Relaxed structures: YHfCoAs2

One point defect at a time was put into YHfCoAs2: As-on-Co antisite; As vacancy (3-fold site); As-on-Hf antisite. The perfect cell has 30 atoms. Its lattice was held, and the atoms relaxed.

YHfCoAs2 (P63mc), relaxed in PBEsol (our DFT code):
{"group": "P6_3mc", "cell": {"a": 4.016, "c": 13.027}, "sites": [["As", "2a", 0, 0, 0.3665], ["As", "2b", "1/3", "2/3", 0.6297], ["Co", "2a", 0, 0, 0.1777], ["Hf", "2b", "1/3", "2/3", 0.2613], ["Y", "2b", "1/3", "2/3", 0.9995]]}

YHfCoAs2 (P63mc), relaxed in vdW-DF2 (VASP):
{"group": "P6_3mc", "cell": {"a": 4.154, "c": 13.661}, "sites": [["As", "2a", 0, 0, 0.1321], ["As", "2b", "1/3", "2/3", 0.8734], ["Co", "2a", 0, 0, 0.3188], ["Hf", "2b", "1/3", "2/3", 0.241], ["Y", "2b", "1/3", "2/3", 0.5]]}

A neutral As-on-Co antisite in YHfCoAs2 (P63mc), 30-atom cell, spin-polarized, relaxed in r2SCAN (our DFT code):
{"group": "P31m", "cell": {"a": 6.993, "c": 13.253}, "sites": [["As", "1a", 0, 0, 0.1373], ["As", "1a", 0, 0, 0.6103], ["As", "1a", 0, 0, 0.8752], ["As", "2b", "1/3", "2/3", 0.1334], ["As", "2b", "1/3", "2/3", 0.6379], ["As", "3c", 0, 0.3771, 0.8604], ["As", "3c", 0, 0.669, 0.3683], ["Co", "1a", 0, 0, 0.3188], ["Co", "2b", "1/3", "2/3", 0.321], ["Co", "2b", "1/3", "2/3", 0.8193], ["Hf", "3c", 0, 0.3348, 0.2385], ["Hf", "3c", 0, 0.7069, 0.7387], ["Y", "3c", 0, 0.3406, 0.4986], ["Y", "3c", 0, 0.6687, 0.0042]]}

A neutral As-on-Co antisite in YHfCoAs2 (P63mc), 30-atom cell, spin-polarized, relaxed in PBEsol (our DFT code):
{"group": "P31m", "cell": {"a": 6.956, "c": 13.027}, "sites": [["As", "1a", 0, 0, 0.1365], ["As", "1a", 0, 0, 0.607], ["As", "1a", 0, 0, 0.8766], ["As", "2b", "1/3", "2/3", 0.1328], ["As", "2b", "1/3", "2/3", 0.6397], ["As", "3c", 0, 0.3734, 0.8589], ["As", "3c", 0, 0.6696, 0.3684], ["Co", "1a", 0, 0, 0.3211], ["Co", "2b", "1/3", "2/3", 0.3237], ["Co", "2b", "1/3", "2/3", 0.822], ["Hf", "3c", 0, 0.3351, 0.2372], ["Hf", "3c", 0, 0.7088, 0.7365], ["Y", "3c", 0, 0.342, 0.4989], ["Y", "3c", 0, 0.6669, 0.0045]]}

A neutral As-on-Co antisite in YHfCoAs2 (P63mc), 30-atom cell, spin-polarized, relaxed in vdW-DF2 (VASP):
{"group": "P31m", "cell": {"a": 7.195, "c": 13.661}, "sites": [["As", "1a", 0, 0, 0.1363], ["As", "1a", 0, 0, 0.6127], ["As", "1a", 0, 0, 0.8732], ["As", "2b", "1/3", "2/3", 0.131], ["As", "2b", "1/3", "2/3", 0.6331], ["As", "3c", 0, 0.3822, 0.8644], ["As", "3c", 0, 0.6687, 0.3718], ["Co", "1a", 0, 0, 0.3166], ["Co", "2b", "1/3", "2/3", 0.3186], ["Co", "2b", "1/3", "2/3", 0.8142], ["Hf", "3c", 0, 0.3351, 0.2404], ["Hf", "3c", 0, 0.7016, 0.7399], ["Y", "3c", 0, 0.3384, 0.4981], ["Y", "3c", 0, 0.6719, 0.0049]]}

A neutral As vacancy (3-fold site) in YHfCoAs2 (P63mc), 30-atom cell, relaxed in r2SCAN (our DFT code):
{"group": "P31m", "cell": {"a": 6.993, "c": 13.253}, "sites": [["As", "2b", "1/3", "2/3", 0.3705], ["As", "3c", 0, 0.326, 0.1355], ["As", "3c", 0, 0.3307, 0.6323], ["As", "3c", 0, 0.6663, 0.8693], ["Co", "3c", 0, 0.3258, 0.3231], ["Co", "3c", 0, 0.3337, 0.8214], ["Hf", "1a", 0, 0, 0.7378], ["Hf", "2b", "1/3", "2/3", 0.7386], ["Hf", "3c", 0, 0.6562, 0.2396], ["Y", "1a", 0, 0, 0.999], ["Y", "2b", "1/3", "2/3", 0.0005], ["Y", "3c", 0, 0.6577, 0.5005]]}

A neutral As vacancy (3-fold site) in YHfCoAs2 (P63mc), 30-atom cell, relaxed in PBEsol (our DFT code):
{"group": "P31m", "cell": {"a": 6.956, "c": 13.027}, "sites": [["As", "2b", "1/3", "2/3", 0.3703], ["As", "3c", 0, 0.3254, 0.1348], ["As", "3c", 0, 0.331, 0.6317], ["As", "3c", 0, 0.6662, 0.8691], ["Co", "3c", 0, 0.3255, 0.3248], ["Co", "3c", 0, 0.3336, 0.8232], ["Hf", "1a", 0, 0, 0.7366], ["Hf", "2b", "1/3", "2/3", 0.7375], ["Hf", "3c", 0, 0.6559, 0.2383], ["Y", "1a", 0, 0, 0.9989], ["Y", "2b", "1/3", "2/3", 0.0008], ["Y", "3c", 0, 0.6585, 0.5008]]}

A neutral As vacancy (3-fold site) in YHfCoAs2 (P63mc), 30-atom cell, relaxed in vdW-DF2 (VASP):
{"group": "P31m", "cell": {"a": 7.195, "c": 13.661}, "sites": [["As", "2b", "1/3", "2/3", 0.3731], ["As", "3c", 0, 0.3264, 0.1337], ["As", "3c", 0, 0.3314, 0.6297], ["As", "3c", 0, 0.6661, 0.8723], ["Co", "3c", 0, 0.3192, 0.3236], ["Co", "3c", 0, 0.3335, 0.8191], ["Hf", "1a", 0, 0, 0.7384], ["Hf", "2b", "1/3", "2/3", 0.7397], ["Hf", "3c", 0, 0.6564, 0.2416], ["Y", "1a", 0, 0, 0.999], ["Y", "2b", "1/3", "2/3", 0.0005], ["Y", "3c", 0, 0.6612, 0.499]]}

A neutral As-on-Hf antisite in YHfCoAs2 (P63mc), 30-atom cell, relaxed in r2SCAN (our DFT code):
{"group": "P31m", "cell": {"a": 6.993, "c": 13.253}, "sites": [["As", "1a", 0, 0, 0.3691], ["As", "1a", 0, 0, 0.7616], ["As", "2b", "1/3", "2/3", 0.3697], ["As", "3c", 0, 0.3326, 0.1339], ["As", "3c", 0, 0.3351, 0.6329], ["As", "3c", 0, 0.651, 0.8711], ["Co", "3c", 0, 0.3204, 0.8209], ["Co", "3c", 0, 0.3334, 0.3198], ["Hf", "2b", "1/3", "2/3", 0.7335], ["Hf", "3c", 0, 0.6661, 0.239], ["Y", "1a", 0, 0, 0.9955], ["Y", "2b", "1/3", "2/3", 0.001], ["Y", "3c", 0, 0.6705, 0.5014]]}

A neutral As-on-Hf antisite in YHfCoAs2 (P63mc), 30-atom cell, relaxed in PBEsol (our DFT code):
{"group": "P31m", "cell": {"a": 6.956, "c": 13.027}, "sites": [["As", "1a", 0, 0, 0.3693], ["As", "1a", 0, 0, 0.759], ["As", "2b", "1/3", "2/3", 0.3694], ["As", "3c", 0, 0.3309, 0.6329], ["As", "3c", 0, 0.3328, 0.133], ["As", "3c", 0, 0.653, 0.8707], ["Co", "3c", 0, 0.3223, 0.8228], ["Co", "3c", 0, 0.3336, 0.322], ["Hf", "2b", "1/3", "2/3", 0.7329], ["Hf", "3c", 0, 0.6663, 0.2378], ["Y", "1a", 0, 0, 0.9966], ["Y", "2b", "1/3", "2/3", 0.0008], ["Y", "3c", 0, 0.6687, 0.5009]]}

A neutral As-on-Hf antisite in YHfCoAs2 (P63mc), 30-atom cell, relaxed in vdW-DF2 (VASP):
{"group": "P31m", "cell": {"a": 7.195, "c": 13.661}, "sites": [["As", "1a", 0, 0, 0.3712], ["As", "1a", 0, 0, 0.7596], ["As", "2b", "1/3", "2/3", 0.3729], ["As", "3c", 0, 0.3319, 0.132], ["As", "3c", 0, 0.3432, 0.6293], ["As", "3c", 0, 0.6498, 0.875], ["Co", "3c", 0, 0.3223, 0.8194], ["Co", "3c", 0, 0.333, 0.3182], ["Hf", "2b", "1/3", "2/3", 0.7354], ["Hf", "3c", 0, 0.6654, 0.2402], ["Y", "1a", 0, 0, 0.994], ["Y", "2b", "1/3", "2/3", 0.0019], ["Y", "3c", 0, 0.6735, 0.5012]]}
